Relaxed structures: amorphous Ge30As27S43

A learned potential made each cell by melting and quenching, and set its density. DFT then relaxed only the atoms.

A cell of the glass (As22Ge24S35), relaxed in r2SCAN-D3:
81
Lattice="12.8408 0 0 0 12.8408 0 0 0 12.8408" pbc="T T T"
S 3.381 5.277 0.028
S 8.047 7.484 0.06
Ge 10.135 8.111 0.529
Ge 3.016 11.589 0.711
S 0.463 9.375 0.871
Ge 8.588 0.585 1.062
S 11.071 1.274 1.098
As 0.236 4.026 1.216
S 7.822 2.745 1.366
S 1.352 0.221 1.64
S 0.187 6.257 1.65
S 7.263 10.642 1.786
As 4.428 5.1 1.976
As 11.95 10.161 2.521
S 10.407 8.49 2.723
S 3.353 3.278 2.905
Ge 3.828 11.836 3.103
S 3.219 6.562 3.322
Ge 12.039 3.366 3.428
S 5.604 0.33 3.546
Ge 11.619 0.839 3.486
Ge 8.589 2.913 3.457
S 10.107 4.535 3.595
Ge 6.512 9.726 3.648
S 4.318 9.773 3.935
S 0.625 9.419 4.023
S 9.34 0.913 4.085
S 7.108 7.691 4.351
Ge 2.754 4.744 4.478
As 2.197 0.15 4.602
S 6.968 3.706 4.805
As 0.426 4.661 5.244
As 0.656 11.187 5.402
As 7.41 10.877 5.621
As 9.925 10.943 5.559
Ge 5.715 12.819 5.738
S 4.186 5.08 6.192
Ge 6.485 2.28 6.428
As 9.802 8.557 6.36
As 7.279 8.499 6.482
As 2.59 10.225 6.601
S 1.05 3.052 6.694
As 3.343 12.615 6.729
S 11.721 0.906 6.92
S 0.303 7.678 7.314
As 4.405 3.235 7.451
S 10.856 4.7 7.487
As 10.209 12.26 7.714
S 8.211 2.108 7.997
Ge 12.14 2.812 8.103
S 7.476 5.662 8.255
Ge 0.967 9.621 8.397
Ge 12.107 6.259 8.68
Ge 10.124 9.096 8.722
S 5.61 0.058 9.091
Ge 5.655 4.61 9.062
As 11.73 10.877 9.126
Ge 8.958 4.258 9.234
S 8.128 9.914 9.325
S 4.252 6.162 9.712
S 0.862 5.243 9.825
S 1.973 0.528 9.924
S 10.477 7.191 9.915
Ge 7.127 1.424 9.961
As 4.128 9.882 10.138
S 1.998 9.115 10.373
Ge 12.569 3.435 10.611
Ge 3.969 12.393 10.651
S 6.36 3.342 10.841
As 8.929 0.461 11.269
Ge 8.373 10.906 11.34
As 1.509 1.963 11.619
Ge 5.193 6.36 11.841
Ge 12.721 10.547 11.817
As 4.539 8.902 12.371
S 10.31 10.261 12.432
As 11.122 4.351 12.542
As 12.086 6.709 12.501
S 4.609 0.304 12.603
As 12.792 0.317 12.791
Ge 6.898 9.438 12.751

A cell of the glass (As22Ge25S35), relaxed in r2SCAN-D3:
82
Lattice="12.8917 0 0 0 12.8917 0 0 0 12.8917" pbc="T T T"
As 12.472 4.312 0.068
S 3.745 10.058 0.083
As 10.918 0.406 0.433
As 1.9 0.473 0.367
As 7.117 8.939 0.392
Ge 8.943 12.054 1.287
As 0.632 11.655 1.597
As 3.892 0.779 1.825
Ge 2.598 10.167 2.031
S 10.308 10.509 2.217
As 0.883 8.34 2.285
S 5.954 5.776 2.462
S 7.588 0.215 2.673
S 2.989 2.619 2.748
S 6.915 9.35 2.68
S 9.647 7.049 2.916
S 1.817 6.409 3.091
S 12.178 2.237 3.217
As 8.99 3.639 3.164
Ge 8.986 9.133 3.378
Ge 7.892 5.752 3.572
Ge 3.382 11.964 3.635
Ge 1.363 1.927 4.132
Ge 11.275 0.073 4.212
Ge 11.275 4.235 4.184
S 0.492 9.184 4.393
As 8.733 0.098 4.636
Ge 4.993 5.755 4.59
S 4.126 8.374 4.686
Ge 2.041 7.658 4.914
As 1.365 12.525 4.928
Ge 8.049 2.429 5.024
S 5.177 11.597 5.065
S 5.805 2.325 5.27
S 9.323 9.472 5.533
S 7.045 6.214 5.565
Ge 10.913 7.754 5.792
S 1.718 3.055 6.037
Ge 10.935 2.902 6.298
S 11.371 0.739 6.455
Ge 5.64 0.462 6.557
Ge 4.882 9.599 6.593
S 1.645 6.694 6.862
Ge 2.047 1.014 6.994
S 8.803 3.172 7.128
S 2.57 10.314 7.428
S 12.038 9.327 7.55
S 7.442 12.533 7.564
S 9.571 6.85 7.754
S 12.113 4.032 7.954
Ge 1.22 8.577 8.015
As 4.083 0.91 8.43
S 4.645 7.019 8.672
Ge 9.73 4.759 8.844
S 0.754 0.716 8.92
Ge 10.713 8.217 9.236
S 9.088 9.805 9.311
As 3.449 5.251 9.429
Ge 3.449 11.534 9.421
Ge 12.351 2.42 9.504
As 6.556 12.673 9.617
As 5.366 3.618 9.722
S 5.489 10.674 9.741
S 10.263 1.71 9.844
S 1.399 8.162 10.148
As 7.164 5.217 10.25
Ge 12.598 6.532 10.269
As 5.777 7.214 10.645
S 0.651 3.232 11.213
As 11.366 11.831 11.396
Ge 9.375 10.286 11.463
As 3.862 6.027 11.774
Ge 2.285 11.372 11.805
Ge 9.805 2.136 12.008
S 7.582 2.118 12.113
As 4.702 3.719 12.118
S 10.288 4.298 12.379
As 0.105 10.319 12.463
As 7.387 11.288 12.458
As 7.078 4.293 12.593
S 12.755 6.501 12.566
S 9.217 8.325 12.626

A cell of the glass (As22Ge24S35), relaxed in r2SCAN-D3:
81
Lattice="12.8408 0 0 0 12.8408 0 0 0 12.8408" pbc="T T T"
S 8.022 6.444 0.426
Ge 0.638 7.728 0.385
S 12.585 9.833 0.507
Ge 8.038 12.053 0.699
Ge 1.235 0.568 0.813
Ge 6.967 8.545 0.83
S 12.68 4.449 1.09
As 9.017 9.817 1.099
S 3.179 10.24 1.188
Ge 4.323 12.156 1.164
S 4.744 5.256 1.338
Ge 9.539 4.839 1.625
Ge 1.178 11.099 1.663
Ge 6.938 2.31 1.976
S 8.252 0.565 2.479
As 4.544 2.207 2.49
S 1.123 1.954 2.593
S 1.21 7.297 2.553
S 5.631 8.673 2.558
Ge 12.534 5.696 2.999
S 10.423 6.465 3.053
S 4.574 0.056 3.232
S 7.792 4.012 3.221
Ge 5.835 5.313 3.393
S 0.872 11.226 3.895
Ge 7.044 7.53 4.015
Ge 0.679 0.582 4.293
As 10.854 3.045 4.481
As 4.19 3.736 4.46
S 11.384 0.874 4.842
As 0.106 4.347 5.123
S 10.975 9.149 5.05
As 3.146 6.477 5.467
Ge 5.253 7.608 5.766
S 1.902 1.327 6.001
As 5.899 3.107 6.107
S 9.336 3.208 6.176
Ge 9.72 7.598 6.236
S 6.771 12.385 6.313
As 11.752 5.839 6.725
S 1.779 8.873 6.707
Ge 11.224 10.15 6.997
As 5.84 5.356 7.137
As 8.05 10.731 7.21
S 9.943 11.971 7.152
Ge 2.618 12.408 7.329
S 5.266 8.978 7.583
As 0.759 10.601 7.745
As 3.544 5.959 7.805
Ge 10.289 4.26 7.906
Ge 5.299 12.381 8.041
As 4.973 2.173 8.207
As 1.848 4.265 8.271
S 10.411 8.561 8.321
Ge 3.222 8.447 8.473
As 0.423 6.286 8.632
S 12.309 1.709 8.726
S 7.102 2.393 9.056
Ge 6.979 4.605 9.183
S 8.941 5.656 9.159
S 2.61 0.223 9.552
As 7.576 11.141 9.645
As 10.902 3.025 9.893
S 0.435 10.114 9.871
Ge 1.074 1.631 10.269
As 7.625 8.751 10.305
Ge 12.529 4.86 10.547
As 9.9 11.449 10.494
As 1.947 3.894 10.727
S 5.559 5.421 10.711
Ge 2.638 9.677 10.736
S 2.263 7.53 11.743
As 9.704 9.237 11.682
S 5.881 8.77 11.768
S 12.644 0.985 12.028
S 9.416 0.133 12.054
As 11.698 6.03 12.629
S 6.024 12.188 12.574
S 3.218 0.8 12.738
S 7.277 2.953 12.656
Ge 6.373 4.973 12.733

A cell of the glass (As22Ge24S35), relaxed in r2SCAN-D3:
81
Lattice="12.8408 0 0 0 12.8408 0 0 0 12.8408" pbc="T T T"
Ge 1.564 12.461 0.268
As 6.301 3.908 0.373
S 5.559 8.29 0.503
As 7.513 1.342 0.625
Ge 3.616 7.165 0.776
S 8.714 6.826 0.924
As 11.972 12.193 0.874
S 8.42 12.009 1.039
Ge 4.152 4.8 1.112
As 11.855 1.784 1.282
Ge 4.608 0.139 1.762
Ge 1.554 3.466 2.022
Ge 7.706 5.114 1.984
S 2.435 0.55 2.121
Ge 1.67 8.098 2.118
Ge 9.619 1.829 2.229
S 0.699 5.827 2.182
Ge 7.158 8.183 2.353
S 5.201 11.02 2.703
As 6.31 1.528 2.858
Ge 7.188 12.044 2.918
S 3.634 3.802 3.014
As 12.372 11.195 3.148
S 9.12 3.814 3.159
As 10.162 10.003 3.186
S 6.48 6.229 3.442
S 2.813 8.292 4.131
S 10.791 6.281 4.28
Ge 9.96 0.576 4.413
Ge 0.129 5.786 4.363
S 12.118 12.826 4.629
As 8.705 11.32 4.689
S 0.292 3.648 5.027
Ge 10.754 8.388 4.979
Ge 1.37 7.51 5.618
S 3.091 1.575 5.656
As 3.848 5.37 5.995
S 12.587 9.002 6.147
S 10.027 1.9 6.237
S 7.137 4.319 6.235
S 6.57 0.767 6.341
Ge 2.2 3.567 6.254
S 9.004 8.323 6.374
Ge 7.985 2.388 6.918
S 4.785 10.644 7.035
Ge 4.755 1.857 7.103
As 9.718 10.277 7.254
As 5.345 4.243 7.649
As 2.774 6.948 7.566
As 11.863 5.839 7.986
As 6.255 9.28 8.088
S 0.129 12.492 8.134
As 1.485 10.692 8.342
S 1.8 3.37 8.434
S 11.282 3.751 8.687
Ge 3.722 11.68 8.72
As 7.874 11.071 8.787
Ge 1.286 5.495 9.008
S 4.232 0.968 9.075
S 7.927 2.417 9.167
S 8.725 6.179 9.238
As 10.796 9.385 9.306
Ge 9.324 4.076 9.702
As 10.759 6.971 9.902
S 5.151 8.676 9.944
Ge 12.811 12.548 10.349
S 8.987 10.055 10.501
S 10.824 0.682 10.739
As 0.657 10.164 10.717
Ge 4.393 10.624 10.81
S 1.496 1.037 11.331
S 6.441 5.116 11.391
S 2.913 7.119 11.484
Ge 1.162 5.624 11.63
As 11.663 2.582 11.687
S 6.229 11.508 11.733
Ge 7.253 7.309 11.81
S 9.69 3.73 11.893
As 5.319 0.622 12.266
As 2.504 10.294 12.388
S 2.579 3.785 12.624

A cell of the glass (As22Ge25S35), relaxed in r2SCAN-D3:
82
Lattice="12.8917 0 0 0 12.8917 0 0 0 12.8917" pbc="T T T"
Ge 10.43 10.636 0.739
S 10.331 3.995 1.132
Ge 5.878 5.086 1.238
Ge 8.586 2.637 1.331
Ge 6.104 9.081 1.322
S 3.875 4.061 1.379
S 4.044 0.523 1.502
As 11.908 0.917 1.734
As 12.484 11.41 1.947
As 8.713 9.294 1.965
S 11.67 7.386 2.161
Ge 6.368 0.184 2.299
As 9.456 0.543 2.285
S 5.917 7 2.394
As 9.492 6.962 2.513
S 7.236 3.881 2.793
Ge 3.541 11.387 2.804
As 3.766 2.386 2.857
Ge 6.216 9.662 3.834
As 6.059 2.262 3.892
S 1.616 8.656 4.014
Ge 12.722 7.313 4.137
S 11.748 11.071 4.064
S 5.498 11.825 4.207
As 8.585 10.098 4.325
S 10.012 4.366 4.385
S 0.794 5.303 4.351
S 2.186 12.298 4.424
Ge 9.369 7.837 4.836
S 12.73 1.998 4.933
Ge 0.89 10.589 4.927
Ge 5.58 6.345 5.143
Ge 12.066 4.081 5.307
S 5.058 8.553 5.392
S 11.379 7.77 5.847
S 9.556 0.488 6.041
S 8.125 6.744 6.398
As 11.814 0.724 6.538
Ge 9.269 4.77 6.479
S 2.999 3.612 6.641
Ge 3.775 5.742 6.972
S 0.606 10.556 7.123
S 7.691 3.403 7.236
S 5.034 0.977 7.361
As 11.47 4.606 7.623
S 6.343 10.768 7.735
Ge 9.071 1.726 7.822
As 1.806 7.078 7.77
Ge 2.546 10.586 8.33
Ge 3.583 2.341 8.374
S 10.029 10.658 8.379
As 11.372 2.313 8.459
As 3.736 8.456 8.454
Ge 4.6 12.05 8.55
S 5.076 5.641 8.87
S 1.798 1.17 8.978
Ge 8 11.383 9.046
As 1.32 5.182 9.225
S 10.227 7.337 9.49
S 8.081 0.672 9.572
Ge 9.904 9.409 10.239
S 1.461 10.781 10.286
Ge 3.466 5.182 10.382
S 10.042 4.256 10.638
As 4.219 2.882 10.721
As 4.486 8.657 10.789
Ge 6.795 3.514 10.852
S 7.899 10.105 10.913
As 4.706 12.355 10.968
Ge 2.529 0.938 11.22
Ge 0.193 5.869 11.279
As 10.608 6.322 11.487
As 3.177 10.543 11.705
S 11.383 9.504 11.918
As 11.426 0.645 12.159
Ge 11.216 3.088 12.163
S 6.7 5.519 12.169
As 3.511 6.863 12.208
S 0.422 3.815 12.28
S 1.327 7.365 12.485
S 7.091 2.051 12.717
As 9.177 12.591 12.833

A cell of the glass (As22Ge24S35), relaxed in r2SCAN-D3:
81
Lattice="12.8408 0 0 0 12.8408 0 0 0 12.8408" pbc="T T T"
As 3.709 6.885 0.106
S 5.591 8.198 0.217
As 10.066 8.662 0.301
As 4.986 4.797 0.604
As 0.899 8.473 0.641
As 6.922 6.437 0.825
S 1.803 1.453 0.998
S 8.148 2.786 1.042
S 10.473 5.112 1.107
S 5.096 0.709 1.191
Ge 0.671 12.4 1.259
As 11.801 8.983 2.058
Ge 6.742 1.641 2.341
As 2.612 7.779 2.276
S 4.2 4.399 2.714
S 1.932 11.219 2.776
As 11.536 12.377 2.841
S 1.194 6.103 2.869
S 10.931 1.641 2.982
As 6.573 6.858 3.212
S 7.96 12.749 3.243
As 12.038 6.923 3.473
Ge 8.31 8.777 3.551
Ge 5.985 3.56 3.731
S 7.714 4.961 3.752
S 1.685 1.652 4.25
Ge 0.744 12.483 4.231
S 4.5 0.051 4.405
S 6.311 9.754 4.42
Ge 9.43 1.387 4.744
Ge 6.488 11.895 4.763
S 12.693 8.427 5.115
S 9.007 7.604 5.492
S 9.904 12.087 5.842
As 5.176 3.235 6.079
S 1.412 4.428 6.232
Ge 1.22 2.129 6.448
Ge 10.893 8.197 6.386
S 0.65 11.769 6.422
As 4.458 0.872 6.501
S 11.726 2.142 6.505
As 6.229 6.721 6.464
Ge 11.591 0.015 7.001
S 8.834 3.726 7.019
As 6.652 12.663 7.102
Ge 3.32 4.517 7.238
Ge 6.787 4.529 7.429
S 11.47 6.242 7.467
As 3.999 6.822 7.545
As 5.391 10.59 7.671
S 10.997 9.548 8.124
Ge 9.876 5.006 8.501
Ge 6.888 7.582 8.683
S 7.247 9.791 8.694
S 3.536 3.352 9.119
Ge 1.704 1.914 9.151
S 11.58 12.836 9.362
S 11.628 3.957 9.524
Ge 11.423 7.71 9.524
As 1.072 7.438 9.695
As 4.919 6.635 9.845
Ge 4.413 11.457 9.797
As 6.419 4.637 9.882
As 1.48 9.85 9.889
As 8.385 6.197 10.078
S 2.687 12.813 10.122
S 8.674 2.097 10.204
Ge 10.901 2.022 10.315
Ge 9.528 11.497 10.528
S 3.56 9.562 10.691
S 6.149 11.846 11.161
S 11.216 9.909 11.535
As 5.622 1.072 11.854
Ge 1.111 2.442 11.87
Ge 0.578 6.505 11.899
Ge 8.037 1.319 12.211
Ge 0.595 10.573 12.151
S 11.747 1.858 12.313
Ge 11.002 6.48 12.489
S 1.609 4.699 12.618
S 9.307 12.394 12.648
